Relaxed crystal structures

LuMgAlSiO6 (Pc), relaxed in r2SCAN:
{"group": "Pn", "cell": {"a": 4.96, "b": 5.136, "c": 7.135, "beta": 89.95}, "sites": [["Lu", "2a", 0.985, 0.8078, 0.25], ["Mg", "2a", 0.014, 0.6935, 0.7494], ["Al", "2a", 0.4991, 0.7436, -0.0009], ["Si", "2a", 0.4992, 0.7434, 0.5003], ["O", "2a", 0.1051, 0.2274, 0.2417], ["O", "2a", 0.9124, 0.2851, 0.7576], ["O", "2a", 0.7045, 0.0588, 0.0499], ["O", "2a", 0.286, 0.4511, 0.952], ["O", "2a", 0.6876, 0.043, 0.4479], ["O", "2a", 0.3022, 0.4648, 0.5502]]}

Lu7MgAl7SiO24 (P1), relaxed in r2SCAN:
{"group": "P1", "cell": {"a": 7.306, "b": 7.274, "c": 7.338, "alpha": 89.93, "beta": 92.39, "gamma": 90.05}, "sites": [["Mg", "1a", 0.5185, -0.0031, 0.4834], ["Lu", "1a", 0.0238, -0.0021, 0.9601], ["Lu", "1a", 0.5381, -0.0027, 0.9783], ["Lu", "1a", 0.0405, 0.0001, 0.4762], ["Lu", "1a", 0.4751, 0.5031, 0.5373], ["Lu", "1a", 0.9773, 0.5006, 0.04], ["Lu", "1a", 0.4594, 0.5014, 0.0238], ["Lu", "1a", 0.9606, 0.5031, 0.5227], ["Si", "1a", 0.7441, 0.2469, 0.2558], ["Al", "1a", 0.2568, 0.2457, 0.2522], ["Al", "1a", 0.7473, 0.2481, 0.7467], ["Al", "1a", 0.2523, 0.2488, 0.7478], ["Al", "1a", 0.7449, 0.7553, 0.2555], ["Al", "1a", 0.2541, 0.7539, 0.2519], ["Al", "1a", 0.748, 0.752, 0.748], ["Al", "1a", 0.2518, 0.7515, 0.7478], ["O", "1a", 0.2838, 0.0005, 0.8135], ["O", "1a", 0.7701, 0.0119, 0.319], ["O", "1a", 0.6833, 0.0017, 0.7163], ["O", "1a", 0.1895, 0.0017, 0.2129], ["O", "1a", 0.7177, 0.4879, 0.1923], ["O", "1a", 0.2156, 0.4997, 0.6874], ["O", "1a", 0.3032, 0.4979, 0.2859], ["O", "1a", 0.8129, 0.4977, 0.7843], ["O", "1a", 0.5089, 0.2099, 0.1958], ["O", "1a", 0.9973, 0.1984, 0.7025], ["O", "1a", 0.7982, 0.1978, 0.0147], ["O", "1a", 0.3038, 0.1947, 0.4994], ["O", "1a", 0.5028, 0.303, 0.7969], ["O", "1a", 0.9876, 0.2931, 0.301], ["O", "1a", 0.2022, 0.2999, 1.0009], ["O", "1a", 0.703, 0.3054, 0.4889], ["O", "1a", 0.4993, 0.7881, 0.192], ["O", "1a", 0.9992, 0.8004, 0.6995], ["O", "1a", 0.7991, 0.7977, 0.0034], ["O", "1a", 0.3068, 0.8036, 0.5003], ["O", "1a", 0.5011, 0.6991, 0.7991], ["O", "1a", -0.0017, 0.7077, 0.3017], ["O", "1a", 0.1982, 0.7014, 0.9988], ["O", "1a", 0.7034, 0.6979, 0.4991]]}

LuAlO3 (R3c), relaxed in r2SCAN:
{"group": "R3c", "cell": {"a": 5.215, "c": 12.745}, "sites": [["Lu", "6a", 0, 0, 0.277], ["Al", "6a", 0, 0, 0.0118], ["O", "18b", 0.588, 0.0073, 0.2551]]}
